Relaxed structures: Pbcn W2C(101) on Fm-3m PbS(111)

2 cells of W2C(101) on 6 of PbS(111), with [10-1] along [1-21]; the film is strained by +4.0% and +3.9% in the plane and −2.7% along its normal. The learned potential PET-MAD placed the film on the substrate, for up to three pairs of terminations. DFT then relaxed up to 6 Å on each side of the interface, with the rest of the substrate held and the rest of the film rigid, and the same atoms of each slab alone.

The interface (28 C, 42 Pb, 42 S and 56 W atoms), relaxed in r2SCAN+rVV10:
168
Lattice="0 7.2804 0 -12.6099 0 0 0 0 50.4" pbc="T T F"
Pb -10.504 6.238 7.319
Pb -6.301 6.238 7.319
Pb -2.098 6.238 7.319
S -12.608 5.035 8.631
S -8.405 5.035 8.631
S -4.202 5.035 8.631
S -10.513 1.086 8.838
S -6.309 1.086 8.838
S -2.106 1.086 8.838
Pb -8.41 0.047 10.471
Pb -4.207 0.047 10.471
Pb -0.003 0.047 10.471
Pb -10.504 3.638 10.477
Pb -6.3 3.638 10.477
Pb -2.097 3.638 10.477
S -8.405 2.513 12.144
S -4.202 2.513 12.144
S 0.001 2.513 12.144
S -10.509 5.988 12.24
S -6.306 5.988 12.24
S -2.103 5.988 12.24
Pb -10.508 1.213 13.923
Pb -6.305 1.213 13.923
Pb -2.102 1.213 13.923
Pb -8.407 4.854 13.923
Pb -4.203 4.854 13.923
Pb 0 4.854 13.923
S -8.407 0 15.639
S -4.203 0 15.639
S 0 0 15.639
S -10.508 3.64 15.639
S -6.305 3.64 15.639
S -2.102 3.64 15.639
Pb -8.407 2.427 17.355
Pb -4.203 2.427 17.355
Pb 0 2.427 17.355
Pb -10.508 6.067 17.355
Pb -6.305 6.067 17.355
Pb -2.102 6.067 17.355
S -10.508 1.213 19.071
S -6.305 1.213 19.071
S -2.102 1.213 19.071
S -8.407 4.854 19.071
S -4.203 4.854 19.071
S 0 4.854 19.071
Pb -8.407 0 20.787
Pb -4.203 0 20.787
Pb 0 0 20.787
Pb -10.508 3.64 20.787
Pb -6.305 3.64 20.787
Pb -2.102 3.64 20.787
S -8.407 2.427 22.503
S -4.203 2.427 22.503
S 0 2.427 22.503
S -10.508 6.067 22.503
S -6.305 6.067 22.503
S -2.102 6.067 22.503
Pb -10.508 1.213 24.219
Pb -6.305 1.213 24.219
Pb -2.102 1.213 24.219
Pb -8.407 4.854 24.219
Pb -4.203 4.854 24.219
Pb 0 4.854 24.219
S -8.338 7.235 25.673
S -0.11 0.044 25.838
S -4.116 7.249 25.848
S -10.652 3.664 26.028
S -6.141 3.414 26.194
S -2.167 3.727 26.253
Pb -0.089 2.403 27.53
Pb -10.39 6.132 27.524
Pb -6.315 5.931 27.658
Pb -8.333 2.389 27.781
Pb -4.149 2.368 27.878
Pb -2.204 6.166 27.855
S -8.487 4.798 28.854
S -4.226 4.742 29.304
S -12.343 5.35 29.33
S -6.033 7.195 30.214
S -9.754 0.168 30.26
Pb -11.014 2.971 30.332
Pb -1.672 3.125 30.709
S -1.75 0.376 30.78
Pb -7.671 2.696 30.898
W -11.096 5.883 31.348
W -4.992 5.504 31.544
W -12.555 0.434 32.433
W -6.158 0.496 32.504
C -4.685 1.929 32.624
C -3.246 5.546 32.624
W -3.179 0.414 32.703
W -9.527 0.453 32.683
C -11.082 1.912 32.686
C -9.51 5.599 32.708
W -9.64 3.541 33.094
W -6.095 3.484 33.104
W -12.476 3.442 33.197
W -3.324 3.485 33.153
W -11.218 5.695 34.112
W -7.98 5.848 34.142
W -4.822 5.808 34.179
W -1.746 5.815 34.158
C -7.925 3.668 34.347
C -1.625 3.633 34.406
C -0.084 7.263 34.414
C -6.37 0.05 34.494
W -7.97 1.542 34.653
W -1.679 1.468 34.661
W -11.116 1.454 34.785
W -4.802 1.498 34.812
W -6.393 3.848 35.827
W -0.097 3.847 35.839
W -9.467 3.796 35.897
W -3.164 3.778 35.914
C -11.077 5.265 36.146
C -9.457 1.648 36.159
C -3.145 1.645 36.167
C -4.776 5.269 36.178
W -0.037 6.736 36.438
W -9.51 6.76 36.405
W -3.192 6.765 36.407
W -6.335 6.746 36.471
W -11.058 1.807 37.565
W -7.901 1.782 37.599
W -4.753 1.807 37.565
W -1.596 1.782 37.599
C -6.341 3.276 37.859
C -0.036 3.276 37.859
C -7.951 6.917 37.863
C -1.646 6.917 37.863
W -7.903 4.771 38.127
W -1.598 4.771 38.127
W -11.057 4.745 38.161
W -4.752 4.745 38.161
W -6.332 7.062 39.232
W -0.027 7.062 39.232
W -9.456 7.04 39.333
W -3.151 7.04 39.333
C -11.053 1.228 39.567
C -4.748 1.228 39.567
C -9.471 4.882 39.573
C -3.166 4.882 39.573
W -9.492 2.747 39.808
W -6.371 2.686 39.845
W -3.187 2.747 39.808
W -0.066 2.686 39.845
W -11.143 5.146 40.994
W -4.838 5.146 40.994
W -7.905 5.1 41.056
W -1.6 5.1 41.056
C -7.894 2.895 41.281
C -1.589 2.895 41.281
C -6.372 6.548 41.363
C -0.067 6.548 41.363
W -7.89 0.709 41.45
W -1.585 0.709 41.45
W -11.177 0.809 41.572
W -4.872 0.809 41.572
W -12.36 3.17 42.395
W -6.055 3.17 42.395
W -9.519 2.845 42.533
W -3.215 2.845 42.533
W -9.605 6 42.817
W -3.3 6 42.817
C -9.44 0.805 42.885
C -3.135 0.805 42.885
C -10.86 4.389 43.077
C -4.555 4.389 43.077

The strained slab of Pbcn W2C(101) alone (28 C and 56 W atoms), relaxed in r2SCAN+rVV10:
84
Lattice="0 7.2804 0 -12.6099 0 0 0 0 25.6" pbc="T T F"
W -11.471 5.488 7.115
W -5.166 5.488 7.114
C -11.014 1.949 7.813
C -4.709 1.949 7.813
W -12.487 0.484 7.929
W -6.182 0.485 7.929
C -9.571 5.56 7.906
C -3.266 5.56 7.907
W -9.575 0.452 8.124
W -3.27 0.452 8.124
W -12.418 3.401 8.508
W -6.113 3.401 8.508
W -9.695 3.473 8.498
W -3.39 3.473 8.498
W -7.999 5.767 9.375
W -1.694 5.767 9.375
W -11.123 5.768 9.552
W -4.818 5.768 9.552
C -7.929 3.636 9.711
C -1.624 3.636 9.712
C -6.394 -0.001 9.844
C -0.089 -0.001 9.844
W -8.001 1.489 9.96
W -1.696 1.489 9.96
W -11.067 1.422 10.127
W -4.762 1.422 10.127
W -9.475 3.749 11.231
W -3.17 3.749 11.231
W -6.388 3.794 11.179
W -0.083 3.794 11.179
C -9.446 1.606 11.512
C -3.141 1.606 11.512
C -11.089 5.213 11.551
C -4.784 5.213 11.551
W -9.5 6.732 11.776
W -6.367 6.683 11.819
W -3.195 6.732 11.776
W -0.062 6.683 11.819
W -11.062 1.767 12.92
W -4.757 1.767 12.92
W -7.905 1.743 12.954
W -1.6 1.743 12.954
C -6.346 3.236 13.214
C -0.041 3.236 13.214
C -7.955 6.877 13.218
C -1.65 6.877 13.218
W -11.061 4.706 13.516
W -7.907 4.731 13.481
W -4.756 4.706 13.516
W -1.602 4.731 13.481
W -6.337 7.023 14.587
W -0.032 7.023 14.587
W -9.46 7 14.687
W -3.155 7 14.687
C -11.057 1.188 14.922
C -4.752 1.188 14.922
C -9.475 4.842 14.928
C -3.17 4.842 14.928
W -6.376 2.647 15.2
W -0.07 2.647 15.2
W -9.497 2.708 15.163
W -3.192 2.708 15.163
W -11.148 5.107 16.349
W -4.843 5.107 16.349
W -7.909 5.06 16.411
W -1.604 5.06 16.411
C -7.898 2.856 16.636
C -1.593 2.856 16.636
C -6.376 6.508 16.718
C -0.071 6.508 16.718
W -7.894 0.67 16.805
W -1.589 0.67 16.805
W -11.181 0.769 16.927
W -4.877 0.769 16.927
W -12.365 3.13 17.75
W -6.059 3.13 17.75
W -9.524 2.806 17.888
W -3.219 2.806 17.888
C -9.444 0.766 18.24
C -3.139 0.766 18.24
W -9.609 5.961 18.172
W -3.304 5.961 18.172
C -10.865 4.349 18.432
C -4.56 4.349 18.432

The interface (28 C, 42 Pb, 42 S and 56 W atoms), relaxed in r2SCAN+rVV10:
168
Lattice="0 7.2804 0 -12.6099 0 0 0 0 50.4" pbc="T T F"
Pb -10.504 6.238 7.444
Pb -6.301 6.238 7.444
Pb -2.098 6.238 7.444
S -12.608 5.035 8.756
S -8.405 5.035 8.756
S -4.202 5.035 8.756
S -10.513 1.086 8.963
S -6.309 1.086 8.963
S -2.106 1.086 8.963
Pb -8.41 0.047 10.596
Pb -4.207 0.047 10.596
Pb -0.003 0.047 10.596
Pb -10.504 3.638 10.601
Pb -6.3 3.638 10.601
Pb -2.097 3.638 10.601
S -8.405 2.513 12.269
S -4.202 2.513 12.269
S 0.001 2.513 12.269
S -10.509 5.988 12.365
S -6.306 5.988 12.365
S -2.103 5.988 12.365
Pb -10.508 1.213 14.048
Pb -6.305 1.213 14.048
Pb -2.102 1.213 14.048
Pb -8.407 4.854 14.048
Pb -4.203 4.854 14.048
Pb 0 4.854 14.048
S -8.407 0 15.764
S -4.203 0 15.764
S 0 0 15.764
S -10.508 3.64 15.764
S -6.305 3.64 15.764
S -2.102 3.64 15.764
Pb -8.407 2.427 17.48
Pb -4.203 2.427 17.48
Pb 0 2.427 17.48
Pb -10.508 6.067 17.48
Pb -6.305 6.067 17.48
Pb -2.102 6.067 17.48
S -10.508 1.213 19.196
S -6.305 1.213 19.196
S -2.102 1.213 19.196
S -8.407 4.854 19.196
S -4.203 4.854 19.196
S 0 4.854 19.196
Pb -8.407 0 20.912
Pb -4.203 0 20.912
Pb 0 0 20.912
Pb -10.508 3.64 20.912
Pb -6.305 3.64 20.912
Pb -2.102 3.64 20.912
S -8.407 2.427 22.628
S -4.203 2.427 22.628
S 0 2.427 22.628
S -10.508 6.067 22.628
S -6.305 6.067 22.628
S -2.102 6.067 22.628
Pb -10.508 1.213 24.344
Pb -6.305 1.213 24.344
Pb -2.102 1.213 24.344
Pb -8.407 4.854 24.344
Pb -4.203 4.854 24.344
Pb 0 4.854 24.344
S -8.428 0.001 25.897
S -4.166 7.227 25.889
S -0.073 7.212 25.907
S -10.501 3.738 26.175
S -6.291 3.749 26.226
S -2.143 3.701 26.295
Pb -8.443 2.65 27.69
Pb -12.603 2.543 27.759
Pb -6.199 6.158 27.828
Pb -10.517 6.276 27.819
Pb -4.157 2.524 27.895
Pb -2.151 6.162 27.983
S -8.39 5.007 29.048
S -12.596 4.81 29.229
S -4.335 4.782 29.316
S -0.529 0.758 30.384
S -9.906 0.328 30.646
Pb -2.126 3.195 30.554
Pb -10.321 3.517 30.571
S -3.79 0.424 30.703
Pb -6.885 2.749 30.808
W -1.954 0.128 32.231
W -8.345 0.138 32.326
W -11.676 0.421 32.391
C -0.43 6.022 32.445
C -6.784 6.085 32.358
W -5.366 0.386 32.541
C -11.618 2.441 32.616
C -5.262 2.446 32.617
W -11.73 4.489 32.968
W -5.492 4.494 32.956
W -8.301 4.664 32.967
W -1.973 4.707 33.051
W -7.037 2.323 33.917
W -0.731 2.353 33.87
W -10.113 2.286 34.097
W -3.768 2.365 34.065
C -8.508 0.781 34.247
C -2.214 0.799 34.183
C -10.06 4.434 34.216
C -3.781 4.492 34.179
W -10.048 6.575 34.49
W -3.785 6.617 34.473
W -6.906 6.586 34.627
W -0.588 6.643 34.611
W -8.461 4.297 35.614
W -2.167 4.308 35.634
W -11.617 4.299 35.719
W -5.32 4.292 35.684
C -6.905 2.797 35.92
C -0.606 2.802 35.889
C -11.569 6.447 35.952
C -5.269 6.435 35.966
W -11.624 1.338 36.217
W -5.303 1.324 36.205
W -2.126 1.311 36.235
W -8.412 1.299 36.272
W -10.019 6.306 37.39
W -6.871 6.282 37.356
W -3.714 6.306 37.39
W -0.566 6.282 37.356
C -10.069 1.172 37.654
C -3.764 1.172 37.654
C -8.459 4.812 37.65
C -2.154 4.812 37.65
W -10.021 3.318 37.917
W -3.716 3.318 37.917
W -6.87 3.343 37.952
W -0.565 3.343 37.952
W -11.61 1.014 39.104
W -8.465 1.017 39.055
W -5.305 1.014 39.104
W -2.16 1.017 39.055
C -11.569 3.196 39.31
C -5.264 3.196 39.31
C -6.89 6.85 39.389
C -0.585 6.85 39.389
W -11.62 5.345 39.606
W -5.315 5.345 39.606
W -8.477 5.391 39.646
W -2.172 5.391 39.646
W -6.835 3.007 40.73
W -0.53 3.007 40.73
W -10.106 3.045 40.856
W -3.801 3.045 40.856
C -8.486 1.569 41.027
C -2.182 1.569 41.027
C -10.056 5.199 41.093
C -3.751 5.199 41.093
W -10.037 0.033 41.319
W -3.732 0.033 41.319
W -6.983 7.275 41.44
W -0.678 7.275 41.44
W -8.254 4.878 42.236
W -1.949 4.878 42.236
W -11.76 5.15 42.34
W -5.455 5.15 42.34
W -11.661 2.009 42.684
W -5.356 2.009 42.684
C -11.593 7.206 42.716
C -5.288 7.206 42.716
W -8.366 2.277 42.862
W -2.061 2.277 42.862
C -6.729 3.59 43.006
C -0.424 3.59 43.006

The strained slab of Pbcn W2C(101) alone (28 C and 56 W atoms), relaxed in r2SCAN+rVV10:
84
Lattice="0 7.2804 0 -12.6099 0 0 0 0 24" pbc="T T F"
C -6.746 6.123 6.615
C -0.441 6.123 6.614
W -8.393 0.139 6.798
W -2.088 0.139 6.798
C -11.61 2.522 6.909
C -5.305 2.522 6.909
W -11.677 0.444 6.974
W -5.372 0.444 6.974
W -11.779 4.554 7.28
W -5.474 4.554 7.28
W -8.277 4.808 7.41
W -1.973 4.808 7.41
W -7.037 2.44 8.201
W -0.732 2.44 8.201
W -10.068 2.423 8.317
W -3.762 2.423 8.317
C -10.089 4.549 8.538
C -3.784 4.549 8.539
C -8.509 0.87 8.623
C -2.204 0.87 8.623
W -10.13 6.691 8.803
W -3.825 6.691 8.803
W -6.873 6.694 8.9
W -0.568 6.694 8.9
W -11.636 4.382 10.03
W -8.484 4.357 9.98
W -5.331 4.382 10.03
W -2.179 4.357 9.98
C -6.921 2.887 10.232
C -0.616 2.887 10.232
C -11.593 6.527 10.33
C -5.288 6.527 10.33
W -11.643 1.409 10.569
W -8.459 1.414 10.602
W -5.337 1.409 10.569
W -2.155 1.414 10.602
W -10.046 6.389 11.736
W -6.898 6.365 11.702
W -3.741 6.389 11.736
W -0.593 6.365 11.702
C -10.096 1.255 11.999
C -3.791 1.255 11.999
C -8.486 4.896 11.996
C -2.181 4.896 11.996
W -10.048 3.401 12.263
W -6.897 3.426 12.298
W -3.743 3.401 12.263
W -0.592 3.426 12.298
W -11.637 1.097 13.45
W -8.492 1.1 13.401
W -5.332 1.097 13.45
W -2.187 1.1 13.401
C -11.596 3.279 13.656
C -5.291 3.279 13.656
C -6.918 6.933 13.735
C -0.613 6.933 13.735
W -11.647 5.428 13.952
W -5.342 5.428 13.952
W -8.505 5.474 13.992
W -2.2 5.474 13.992
W -6.862 3.091 15.076
W -0.557 3.091 15.076
W -10.134 3.129 15.202
W -3.829 3.129 15.202
C -8.514 1.652 15.373
C -2.209 1.652 15.373
C -10.083 5.282 15.439
C -3.778 5.282 15.439
W -10.064 0.116 15.665
W -3.759 0.116 15.665
W -7.01 0.078 15.786
W -0.705 0.078 15.786
W -8.281 4.961 16.582
W -1.976 4.961 16.582
W -11.787 5.233 16.686
W -5.482 5.233 16.686
W -11.688 2.092 17.03
W -5.384 2.092 17.03
C -11.62 0.009 17.062
C -5.315 0.009 17.062
W -8.393 2.36 17.208
W -2.088 2.36 17.208
C -6.756 3.673 17.352
C -0.451 3.673 17.352

The interface (28 C, 42 Pb, 42 S and 56 W atoms), relaxed in r2SCAN+rVV10:
168
Lattice="0 7.2804 0 -12.6099 0 0 0 0 50.4" pbc="T T F"
Pb -10.504 6.238 7.362
Pb -6.301 6.238 7.362
Pb -2.098 6.238 7.362
S -12.608 5.035 8.674
S -8.405 5.035 8.674
S -4.202 5.035 8.674
S -10.513 1.086 8.881
S -6.309 1.086 8.881
S -2.106 1.086 8.881
Pb -8.41 0.047 10.514
Pb -4.207 0.047 10.514
Pb -0.003 0.047 10.514
Pb -10.504 3.638 10.52
Pb -6.3 3.638 10.52
Pb -2.097 3.638 10.52
S -8.405 2.513 12.188
S -4.202 2.513 12.188
S 0.001 2.513 12.188
S -10.509 5.988 12.283
S -6.306 5.988 12.283
S -2.103 5.988 12.283
Pb -10.508 1.213 13.966
Pb -6.305 1.213 13.966
Pb -2.102 1.213 13.966
Pb -8.407 4.854 13.966
Pb -4.203 4.854 13.966
Pb 0 4.854 13.966
S -8.407 0 15.682
S -4.203 0 15.682
S 0 0 15.682
S -10.508 3.64 15.682
S -6.305 3.64 15.682
S -2.102 3.64 15.682
Pb -8.407 2.427 17.398
Pb -4.203 2.427 17.398
Pb 0 2.427 17.398
Pb -10.508 6.067 17.398
Pb -6.305 6.067 17.398
Pb -2.102 6.067 17.398
S -10.508 1.213 19.114
S -6.305 1.213 19.114
S -2.102 1.213 19.114
S -8.407 4.854 19.114
S -4.203 4.854 19.114
S 0 4.854 19.114
Pb -8.407 0 20.831
Pb -4.203 0 20.831
Pb 0 0 20.831
Pb -10.508 3.64 20.831
Pb -6.305 3.64 20.831
Pb -2.102 3.64 20.831
S -8.407 2.427 22.546
S -4.203 2.427 22.546
S 0 2.427 22.546
S -10.508 6.067 22.546
S -6.305 6.067 22.546
S -2.102 6.067 22.546
Pb -10.508 1.213 24.262
Pb -6.305 1.213 24.262
Pb -2.102 1.213 24.262
Pb -8.407 4.854 24.262
Pb -4.203 4.854 24.262
Pb 0 4.854 24.262
S -6.191 3.609 25.938
S -2.21 3.595 25.924
S -10.455 3.664 25.873
S -0.028 0.05 26.009
S -8.579 7.238 26.064
S -4.13 7.276 26.085
Pb -4.148 2.406 27.489
Pb -12.504 2.432 27.627
Pb -2.093 6.276 27.706
Pb -8.438 2.46 27.815
Pb -10.518 6.135 27.851
Pb -6.568 6.08 27.904
S -10.494 1.274 29.144
S -1.772 1.182 29.325
S -8.5 4.863 29.552
S -7.046 0.931 29.78
S -4.53 6.072 29.823
Pb -2.535 4.016 30.018
Pb -5.657 3.494 30.344
Pb -11.254 3.513 30.469
S -12.352 6.561 30.895
W -1.376 1.056 31.766
C -2.842 6.998 31.861
W -7.736 1.133 32.001
C -7.719 3.152 32.029
C -1.308 3.17 32.039
C -9.075 6.82 32.015
W -7.737 5.169 32.102
W -4.29 5.663 32.215
W -1.447 5.442 32.358
W -10.637 5.65 32.39
W -9.463 3.22 33.265
W -3.111 3.26 33.266
W -6.136 3.167 33.425
C -6.172 5.358 33.432
C -4.562 1.742 33.51
C -10.98 1.766 33.507
W -12.516 3.201 33.493
C -12.435 5.355 33.681
W -6.029 0.232 33.821
W -12.381 0.231 33.887
W -9.538 0.329 33.926
W -3.063 0.302 33.889
W -10.858 5.17 35.009
W -7.704 5.181 35.026
W -4.666 5.151 34.972
W -1.46 5.19 35.081
C -7.72 0.041 35.206
C -1.415 0.061 35.285
C -9.288 3.687 35.258
C -3.042 3.706 35.259
W -7.739 2.165 35.503
W -1.45 2.208 35.545
W -10.868 2.248 35.642
W -4.56 2.232 35.618
W -9.287 7.116 36.664
W -3.028 7.142 36.663
W -6.189 7.202 36.704
W -12.498 7.228 36.751
C -12.528 2.062 36.993
C -6.223 2.062 36.993
C -10.918 5.703 36.989
C -4.613 5.703 36.989
W -12.48 4.208 37.256
W -9.329 4.234 37.291
W -6.175 4.208 37.256
W -3.024 4.234 37.291
W -10.937 1.921 38.393
W -7.756 1.919 38.439
W -4.632 1.921 38.393
W -1.452 1.919 38.439
C -9.348 0.436 38.647
C -3.043 0.436 38.647
C -7.716 4.092 38.68
C -1.411 4.092 38.68
W -7.743 6.247 38.98
W -1.438 6.247 38.98
W -10.93 6.277 39.016
W -4.625 6.277 39.016
W -9.321 3.943 40.06
W -3.016 3.943 40.06
W -12.572 3.976 40.239
W -6.267 3.976 40.239
C -10.972 2.511 40.359
C -4.667 2.511 40.359
C -12.478 6.127 40.505
C -6.173 6.127 40.505
W -9.368 1.012 40.628
W -3.063 1.012 40.628
W -12.563 0.972 40.765
W -6.258 0.972 40.765
W -10.682 5.893 41.716
W -4.377 5.893 41.716
W -7.936 5.986 41.704
W -1.631 5.986 41.704
W -7.81 2.943 42.106
W -1.505 2.943 42.106
C -7.778 0.781 42.252
C -1.472 0.781 42.252
W -10.773 2.971 42.275
W -4.468 2.971 42.275
C -9.278 4.421 42.294
C -2.973 4.421 42.294
W -9.659 0.694 43.048
W -3.354 0.694 43.048

The strained slab of Pbcn W2C(101) alone (28 C and 56 W atoms), relaxed in r2SCAN+rVV10:
84
Lattice="0 7.2804 0 -12.6099 0 0 0 0 25.6" pbc="T T F"
C -9.091 6.852 7.132
C -2.787 6.852 7.132
C -7.675 3.261 7.377
C -1.37 3.261 7.377
W -7.816 1.171 7.463
W -1.511 1.171 7.463
W -7.771 5.312 7.733
W -1.466 5.312 7.733
W -10.612 5.622 7.826
W -4.307 5.622 7.826
W -9.413 3.28 8.677
W -3.108 3.28 8.677
W -12.423 3.214 8.782
W -6.118 3.214 8.782
C -10.906 1.754 8.893
C -4.601 1.754 8.893
C -12.437 5.389 8.932
C -6.133 5.389 8.932
W -12.42 0.275 9.18
W -9.397 0.321 9.196
W -6.115 0.275 9.18
W -3.092 0.321 9.196
W -10.923 5.143 10.38
W -4.618 5.143 10.38
W -7.677 5.199 10.438
W -1.372 5.199 10.438
C -7.701 0.069 10.656
C -1.396 0.069 10.656
C -9.295 3.709 10.663
C -2.99 3.709 10.663
W -7.718 2.2 10.93
W -1.414 2.2 10.93
W -10.842 2.236 11.011
W -4.537 2.236 11.011
W -12.453 7.221 12.132
W -9.312 7.191 12.051
W -6.148 7.221 12.132
W -3.007 7.191 12.051
C -12.5 2.081 12.385
C -6.195 2.081 12.385
C -10.89 5.722 12.381
C -4.585 5.722 12.381
W -12.452 4.227 12.648
W -6.147 4.227 12.648
W -9.301 4.252 12.683
W -2.996 4.252 12.683
W -10.909 1.939 13.785
W -7.729 1.938 13.831
W -4.604 1.939 13.785
W -1.424 1.938 13.831
C -9.32 0.454 14.039
C -3.015 0.454 14.039
C -7.688 4.111 14.072
C -1.383 4.111 14.072
W -10.903 6.295 14.408
W -7.715 6.265 14.372
W -4.598 6.295 14.408
W -1.41 6.265 14.372
W -9.294 3.962 15.452
W -2.989 3.962 15.452
W -12.544 3.995 15.631
W -6.239 3.995 15.631
C -10.944 2.53 15.751
C -4.639 2.53 15.751
C -12.45 6.146 15.897
C -6.146 6.146 15.897
W -9.34 1.03 16.02
W -3.035 1.03 16.02
W -12.535 0.991 16.157
W -6.23 0.991 16.157
W -10.654 5.911 17.108
W -4.349 5.911 17.108
W -7.909 6.005 17.096
W -1.604 6.005 17.096
W -7.782 2.962 17.498
W -1.477 2.962 17.498
C -7.75 0.8 17.644
C -1.445 0.8 17.644
W -10.745 2.989 17.667
W -4.44 2.989 17.667
C -9.25 4.44 17.686
C -2.945 4.44 17.686
W -9.632 0.712 18.44
W -3.327 0.712 18.44
